Relaxed structures from a DFT study of Ga on P's site at the perfect screw dislocation in InP (F-43m)

They can include metastable forms and reference structures, such as a clean host or a free molecule. Learned potentials proposed many of the starting structures, and made any amorphous part.

The defect in the dipole's cell (GaIn288P287, charge +1, net moment 1 μB), relaxed in r2SCAN:
576
Lattice="22.1075 -20.4519 2.0873 21.4886 20.4519 -2.0897 0 0 16.707" pbc="T T T"
In 31.321 10.653 -1.019
P 14.401 9.714 -0.802
P 28.9 9.844 -0.795
In 14.394 7.156 -0.709
P 26.5 6.428 -0.61
P 21.65 9.804 -0.572
In 16.806 10.586 -0.64
In 24.06 10.677 -0.614
P 16.803 13.145 -0.605
In 26.46 14.111 -0.635
P 19.254 6.375 -0.549
In 21.66 7.248 -0.528
P 24.05 13.235 -0.537
In 19.209 14.019 -0.508
In 19.284 3.822 -0.392
P 19.182 16.574 -0.34
In 21.581 17.462 -0.319
In 42.345 0.417 0.03
In 35.126 0.519 0.036
P 21.476 20.008 -0.021
In 6.013 0.496 0.11
P 26.768 -3.791 0.402
In 14.7 -3.072 0.41
P 5.912 3.035 0.417
In 29.176 -2.914 0.514
In 31.512 0.585 0.473
In 37.455 3.804 0.473
P 12.348 -4.042 0.739
P 35.014 2.984 0.69
In 8.324 3.842 0.679
In 12.285 -6.558 0.821
P 8.328 6.41 0.782
P 31.632 -7.228 0.855
In 32.557 7.244 0.923
P 10.751 9.767 1.014
P 32.552 9.802 1.033
In 10.747 7.2 1.128
P 9.838 -7.242 1.188
In 34.035 -6.406 1.235
P 30.129 6.475 1.238
In 13.176 10.57 1.247
P 33.99 -3.799 1.339
In 30.135 3.939 1.29
In 27.692 10.706 1.322
P 13.232 2.887 1.375
P 15.62 6.331 1.413
P 27.695 13.268 1.417
P 11.149 -0.611 1.521
In 18.028 7.199 1.524
In 25.284 7.282 1.481
P 18.022 9.758 1.463
P 25.281 9.84 1.462
In 20.429 10.63 1.519
In 15.585 13.996 1.469
P 4.94 -3.783 1.648
In 36.428 -3.041 1.636
In 7.339 -2.875 1.567
P 27.758 3.007 1.607
In 15.631 3.773 1.576
P 22.878 6.407 1.566
P 20.418 13.187 1.578
In 22.824 14.063 1.571
P 20.499 2.967 1.727
In 22.897 3.852 1.714
P 22.787 16.616 1.751
In 27.789 0.445 1.917
P 25.402 -0.413 2.033
In 13.461 0.38 2.001
In 20.6 0.423 2.046
P 18.209 -0.465 2.103
P 36.274 -0.49 2.061
In 38.716 0.398 2.132
In 2.37 0.455 2.087
P 7.231 -0.355 2.175
P 20.794 -17.488 2.412
In 23.201 -16.601 2.416
P 23.112 -3.831 2.382
In 18.287 -3.013 2.379
In 25.512 -2.95 2.437
P 15.888 -3.889 2.523
P 38.655 2.935 2.525
In 4.714 3.874 2.522
P 23.177 -14.046 2.566
In 18.345 -13.24 2.611
In 25.587 -13.178 2.644
In 20.744 -9.816 2.614
P 20.735 -7.259 2.556
In 23.141 -6.385 2.563
P 15.927 -14.097 2.723
P 18.334 -10.685 2.67
P 25.588 -10.617 2.669
P 28.005 -7.183 2.718
In 15.896 -6.442 2.665
P 30.464 -3.765 2.705
In 11.036 -3.015 2.699
In 27.997 -9.745 2.811
P 9.552 3.12 2.839
In 13.488 -9.846 2.889
P 13.491 -7.294 2.924
In 30.426 -6.345 2.904
In 33.781 3.84 2.898
P 33.782 6.392 2.975
In 9.48 0.585 3.092
In 31.329 10.68 3.159
P 35.292 -7.322 3.3
In 8.625 -6.324 3.321
P 11.986 6.339 3.267
In 31.275 0.649 3.386
P 31.343 3.176 3.406
In 11.989 3.767 3.389
In 28.905 7.295 3.367
P 14.389 9.747 3.378
P 28.91 9.853 3.384
P 8.661 -3.752 3.521
In 32.83 -3.043 3.528
In 14.398 7.184 3.47
In 16.801 10.599 3.536
In 26.456 14.101 3.536
P 19.246 6.357 3.629
P 26.502 6.432 3.56
In 21.652 7.236 3.648
P 21.647 9.795 3.606
In 24.055 10.668 3.564
P 16.793 13.16 3.569
P 24.047 13.226 3.639
P 37.678 -3.895 3.698
P 16.857 2.917 3.713
In 26.521 3.877 3.681
In 19.202 14.029 3.672
In 40.08 -3.02 3.846
In 3.7 -2.949 3.783
P 24.123 3.004 3.812
In 19.265 3.799 3.789
P 19.168 16.586 3.842
In 21.57 17.47 3.866
P 40.003 -0.471 4.147
P 21.825 -0.44 4.138
P 29.02 -0.372 4.057
In 16.9 0.381 4.129
In 24.204 0.459 4.102
P 14.461 -0.486 4.246
P 3.526 -0.415 4.166
In 42.395 0.422 4.18
In 5.9 0.455 4.249
P 21.466 20.016 4.178
In 35.277 0.41 4.283
In 21.899 -2.985 4.45
P 24.418 -17.452 4.484
In 19.581 -16.641 4.529
P 19.503 -3.869 4.475
In 19.525 -6.421 4.641
P 26.744 -3.786 4.575
In 14.635 -3.03 4.585
P 5.939 3.017 4.595
P 19.555 -14.085 4.684
P 26.799 -14.023 4.737
In 21.965 -13.208 4.662
P 21.958 -10.65 4.705
In 24.368 -9.779 4.745
P 17.121 -7.292 4.738
P 24.362 -7.219 4.671
In 29.145 -2.9 4.666
P 32.989 -0.64 4.75
In 37.437 3.798 4.666
In 17.126 -9.845 4.773
In 26.77 -6.347 4.772
In 14.719 -13.255 4.853
In 29.209 -13.177 4.923
P 14.718 -10.707 4.935
P 29.208 -10.62 4.915
P 12.194 -3.771 4.889
P 35.035 2.912 4.876
In 8.324 3.959 4.9
P 31.638 -7.261 5.032
In 12.231 -6.363 4.99
P 8.315 6.491 4.971
In 31.63 -9.823 5.149
In 32.54 7.248 5.11
P 10.754 9.778 5.193
P 32.547 9.805 5.209
In 10.755 7.215 5.302
P 9.832 -7.207 5.369
In 34.084 -6.58 5.397
P 30.119 6.46 5.441
P 34.151 -4.057 5.476
In 13.176 10.572 5.458
In 27.681 10.704 5.494
P 13.215 2.825 5.588
In 30.092 3.91 5.552
P 15.613 6.309 5.587
P 18.019 9.754 5.635
P 25.276 9.829 5.638
P 27.677 13.258 5.596
In 7.359 -2.92 5.72
P 22.875 6.403 5.741
In 18.021 7.191 5.7
In 25.281 7.27 5.658
In 20.428 10.629 5.695
In 15.586 13.982 5.663
In 22.828 14.068 5.746
P 4.944 -3.798 5.821
In 36.499 -3.077 5.816
P 27.706 3.042 5.795
In 15.618 3.743 5.765
P 20.419 13.19 5.753
P 20.503 2.965 5.899
In 22.902 3.849 5.887
P 22.794 16.624 5.926
In 9.452 0.548 6.045
In 27.775 0.502 6.098
P 18.204 -0.478 6.198
P 36.573 -0.539 6.219
P 25.392 -0.401 6.221
In 20.588 0.418 6.18
P 7.108 -0.414 6.306
In 38.903 0.407 6.3
In 2.371 0.454 6.304
In 13.358 0.343 6.434
In 18.271 -3.021 6.537
P 20.805 -17.487 6.586
In 23.207 -16.604 6.589
P 23.112 -3.829 6.569
In 25.51 -2.938 6.62
P 23.183 -14.05 6.741
P 20.734 -7.257 6.74
In 23.141 -6.384 6.744
P 15.875 -3.903 6.655
P 38.688 2.933 6.692
In 4.713 3.873 6.674
In 18.343 -13.238 6.792
In 25.59 -13.179 6.822
P 25.582 -10.623 6.845
In 20.744 -9.814 6.795
In 15.893 -6.456 6.824
P 30.412 -3.817 6.838
P 15.932 -14.101 6.914
P 18.334 -10.682 6.855
P 27.987 -7.214 6.886
In 13.482 -9.848 7.028
In 27.995 -9.773 6.982
P 13.478 -7.294 7.021
P 32.951 -0.629 6.996
P 9.539 2.983 6.968
In 30.402 -6.378 7.063
In 11.041 -3.124 7.132
In 33.733 3.798 7.052
P 33.767 6.361 7.144
In 31.319 10.662 7.341
In 32.835 -3.155 7.436
P 11.97 6.332 7.439
P 35.287 -7.325 7.541
In 8.604 -6.345 7.512
In 11.94 3.767 7.542
In 28.885 7.32 7.538
P 11.151 -0.609 7.612
P 31.327 3.017 7.58
In 14.394 7.154 7.646
P 14.401 9.711 7.554
P 28.894 9.866 7.562
P 8.611 -3.788 7.733
P 26.492 6.433 7.746
In 16.806 10.585 7.717
In 24.062 10.673 7.74
In 26.461 14.107 7.72
P 19.258 6.372 7.806
In 21.665 7.243 7.827
P 21.653 9.801 7.783
P 16.8 13.145 7.755
P 24.051 13.232 7.817
P 37.678 -3.915 7.918
P 16.893 2.931 7.896
In 26.505 3.878 7.898
In 19.204 14.022 7.851
In 40.072 -3.026 8.041
In 3.71 -2.938 7.956
P 24.107 3.003 7.998
In 19.289 3.819 7.966
P 19.168 16.578 8.029
In 21.569 17.462 8.045
P 28.879 -0.432 8.232
In 35.15 0.352 8.169
P 21.766 -0.437 8.317
In 17.112 0.403 8.304
In 24.154 0.455 8.272
P 14.777 -0.531 8.399
P 40.008 -0.482 8.389
P 3.601 -0.4 8.359
In 42.385 0.421 8.393
In 31.199 0.576 8.442
P 21.456 20.006 8.371
In 6.006 0.494 8.47
P 19.477 -3.864 8.649
In 21.877 -2.983 8.623
P 24.416 -17.449 8.665
In 19.597 -16.627 8.705
P 26.737 -3.811 8.749
In 21.971 -13.207 8.836
P 24.357 -7.23 8.849
In 19.508 -6.419 8.818
In 14.703 -3.071 8.765
In 29.142 -2.935 8.831
P 5.911 3.034 8.773
In 37.409 3.758 8.812
P 19.564 -14.078 8.86
P 26.804 -14.022 8.916
P 21.959 -10.653 8.881
In 24.368 -9.786 8.923
P 17.1 -7.286 8.917
In 26.765 -6.365 8.944
In 14.696 -13.247 9.026
In 17.108 -9.844 8.952
P 35.006 2.834 8.998
In 8.323 3.841 9.033
In 29.207 -13.156 9.134
P 14.689 -10.685 9.11
P 29.212 -10.601 9.104
P 12.35 -4.039 9.093
P 8.327 6.408 9.136
P 31.632 -7.239 9.203
In 12.287 -6.555 9.177
In 31.64 -9.807 9.328
In 32.552 7.246 9.281
P 10.749 9.765 9.367
P 32.552 9.805 9.389
P 9.838 -7.235 9.543
In 10.746 7.199 9.482
In 34.035 -6.418 9.567
P 34.022 -3.833 9.636
P 30.115 6.51 9.602
In 13.173 10.57 9.601
P 13.233 2.888 9.73
In 30.121 3.981 9.666
In 27.693 10.706 9.687
P 15.62 6.332 9.769
In 25.286 7.281 9.844
P 18.022 9.756 9.818
P 25.282 9.839 9.819
P 27.696 13.268 9.774
In 15.573 13.995 9.827
In 7.338 -2.876 9.922
P 11.15 -0.61 9.875
In 15.632 3.773 9.931
P 22.881 6.404 9.924
In 18.029 7.197 9.878
In 20.43 10.628 9.873
P 20.417 13.186 9.933
In 22.824 14.06 9.925
P 4.94 -3.786 10.004
In 36.44 -3.039 9.983
P 27.747 3.016 9.967
P 20.504 2.965 10.087
In 22.903 3.848 10.081
P 22.785 16.613 10.107
P 36.294 -0.491 10.321
In 27.689 0.451 10.299
P 25.324 -0.422 10.401
In 13.463 0.381 10.355
In 20.608 0.421 10.416
In 38.712 0.393 10.448
P 18.214 -0.465 10.464
P 7.229 -0.356 10.532
In 2.355 0.45 10.46
P 23.097 -3.84 10.736
In 18.288 -3.014 10.737
P 20.808 -17.484 10.767
In 23.209 -16.598 10.771
In 25.494 -2.956 10.787
P 23.181 -14.045 10.92
P 20.726 -7.267 10.91
In 23.131 -6.393 10.916
P 15.888 -3.889 10.879
P 38.649 2.929 10.864
In 4.711 3.871 10.879
In 18.33 -13.255 10.963
In 25.589 -13.18 10.998
P 18.327 -10.697 11.023
P 25.585 -10.62 11.023
In 20.736 -9.824 10.968
In 15.897 -6.443 11.02
P 30.441 -3.786 11.018
P 15.918 -14.131 11.071
P 27.995 -7.194 11.066
In 11.038 -3.014 11.053
In 13.488 -9.846 11.244
In 27.993 -9.753 11.163
In 30.414 -6.357 11.242
P 9.551 3.121 11.193
In 33.783 3.791 11.184
P 13.492 -7.294 11.279
In 31.233 0.617 11.316
P 33.785 6.355 11.31
In 9.48 0.586 11.444
In 31.329 10.68 11.514
P 35.282 -7.323 11.649
P 11.985 6.34 11.622
In 8.626 -6.322 11.677
P 31.355 3.125 11.716
In 11.988 3.768 11.743
In 28.912 7.29 11.745
P 14.385 9.752 11.734
In 32.826 -3.074 11.76
In 14.396 7.187 11.825
P 28.912 9.85 11.751
P 8.662 -3.75 11.874
P 26.505 6.434 11.925
In 16.799 10.599 11.89
In 24.056 10.667 11.92
P 16.788 13.161 11.924
In 26.458 14.099 11.892
In 26.534 3.878 12.048
P 19.247 6.355 11.984
In 21.653 7.235 12.003
P 21.648 9.793 11.959
P 24.05 13.224 11.992
In 19.198 14.028 12.024
P 37.648 -3.894 12.07
In 3.698 -2.953 12.139
P 16.858 2.917 12.068
In 19.266 3.798 12.146
In 40.049 -3.02 12.211
P 24.135 3.003 12.181
P 19.157 16.586 12.196
In 21.562 17.467 12.219
P 29.047 -0.353 12.36
P 39.902 -0.473 12.538
P 3.523 -0.419 12.528
P 21.838 -0.438 12.517
In 16.902 0.381 12.486
In 35.239 0.412 12.507
In 24.222 0.459 12.505
P 21.441 20.013 12.533
P 14.462 -0.486 12.601
In 42.322 0.411 12.561
In 5.898 0.454 12.607
P 32.939 -0.655 12.685
P 24.415 -17.454 12.843
P 19.506 -3.87 12.833
In 21.903 -2.985 12.81
In 19.571 -16.642 12.873
P 26.741 -3.788 12.92
In 14.637 -3.03 12.94
P 19.552 -14.087 13.035
In 21.962 -13.21 13.014
P 24.359 -7.221 13.024
In 19.525 -6.423 12.997
In 29.133 -2.874 12.959
P 5.938 3.016 12.951
In 37.426 3.793 12.998
P 26.797 -14.026 13.093
P 21.955 -10.652 13.058
In 17.123 -9.851 13.126
In 24.365 -9.781 13.097
P 17.121 -7.297 13.092
In 26.767 -6.348 13.118
In 14.714 -13.269 13.193
P 12.195 -3.771 13.243
P 35.027 2.9 13.197
In 29.207 -13.18 13.278
P 14.717 -10.718 13.286
P 29.204 -10.623 13.269
In 12.231 -6.363 13.345
In 8.323 3.959 13.255
P 8.314 6.492 13.326
P 31.629 -7.264 13.378
In 32.547 7.231 13.442
In 31.626 -9.826 13.501
P 10.751 9.783 13.547
P 32.548 9.791 13.556
P 9.833 -7.207 13.724
In 34.073 -6.582 13.747
In 10.754 7.218 13.657
P 34.089 -4.051 13.804
P 30.144 6.4 13.796
In 13.172 10.582 13.813
P 13.213 2.824 13.94
In 30.147 3.828 13.886
P 15.611 6.31 13.939
In 27.682 10.703 13.855
In 25.281 7.272 14.017
P 18.019 9.753 13.986
P 25.276 9.83 13.995
In 20.428 10.628 14.045
P 27.678 13.257 13.953
In 15.58 13.983 14.016
In 7.362 -2.921 14.073
In 15.615 3.744 14.117
P 22.875 6.405 14.097
In 18.019 7.191 14.052
P 20.421 13.188 14.101
In 22.83 14.066 14.096
P 4.949 -3.8 14.173
In 36.438 -3.1 14.182
P 27.741 3.03 14.156
In 22.905 3.852 14.245
P 20.505 2.966 14.256
P 22.8 16.623 14.271
In 9.456 0.548 14.396
In 20.591 0.419 14.547
In 27.913 0.496 14.477
P 18.207 -0.478 14.557
P 36.311 -0.544 14.63
P 25.493 -0.387 14.602
P 7.114 -0.416 14.658
In 38.741 0.379 14.697
In 2.353 0.453 14.657
In 13.355 0.343 14.787
P 20.785 -17.493 14.938
In 23.192 -16.612 14.942
P 23.131 -3.821 14.925
In 18.273 -3.021 14.893
P 15.876 -3.905 15.009
In 25.532 -2.928 14.976
Ga 33.02 -0.662 15.025
P 38.651 2.923 15.045
In 4.708 3.872 15.028
P 23.176 -14.056 15.094
In 18.341 -13.241 15.143
In 20.745 -9.812 15.149
P 20.741 -7.254 15.095
In 23.148 -6.378 15.099
In 25.584 -13.183 15.176
P 18.335 -10.684 15.209
P 25.578 -10.625 15.198
P 27.98 -7.215 15.238
In 15.893 -6.457 15.177
P 30.365 -3.824 15.183
P 15.93 -14.106 15.26
In 27.991 -9.777 15.336
P 9.54 2.983 15.322
In 13.482 -9.854 15.377
P 13.479 -7.298 15.373
In 30.398 -6.396 15.414
In 33.75 3.818 15.376
In 11.041 -3.125 15.485
P 33.776 6.374 15.488
In 32.777 -3.252 15.825
P 11.97 6.334 15.792
P 35.275 -7.308 15.9
In 8.604 -6.347 15.867
P 31.397 2.92 15.941
In 11.94 3.768 15.895
In 28.901 7.293 15.878
P 11.149 -0.611 15.966
P 8.612 -3.79 16.087
P 16.889 2.931 16.247
In 26.518 3.873 16.242
P 37.657 -3.908 16.27
In 3.715 -2.937 16.304
P 24.118 3.002 16.35
In 40.059 -3.031 16.395
P 29.157 -0.395 16.611
In 24.195 0.454 16.625
P 39.947 -0.486 16.742
P 3.609 -0.399 16.698
P 21.797 -0.431 16.671
In 17.104 0.404 16.655
P 14.772 -0.533 16.751
P 24.408 -17.45 17.018
P 19.486 -3.859 17.003
In 21.888 -2.977 16.977
In 19.575 -16.644 17.056
P 19.555 -14.089 17.212
In 21.965 -13.212 17.189
P 21.961 -10.654 17.235
P 24.37 -7.221 17.203
In 19.514 -6.414 17.171
P 26.801 -14.022 17.269
In 17.111 -9.839 17.304
In 24.37 -9.78 17.277
P 17.104 -7.282 17.27
In 26.779 -6.351 17.302
In 14.706 -13.24 17.372
In 29.205 -13.154 17.488
P 14.693 -10.68 17.462
P 29.212 -10.598 17.459
In 31.64 -9.802 17.685
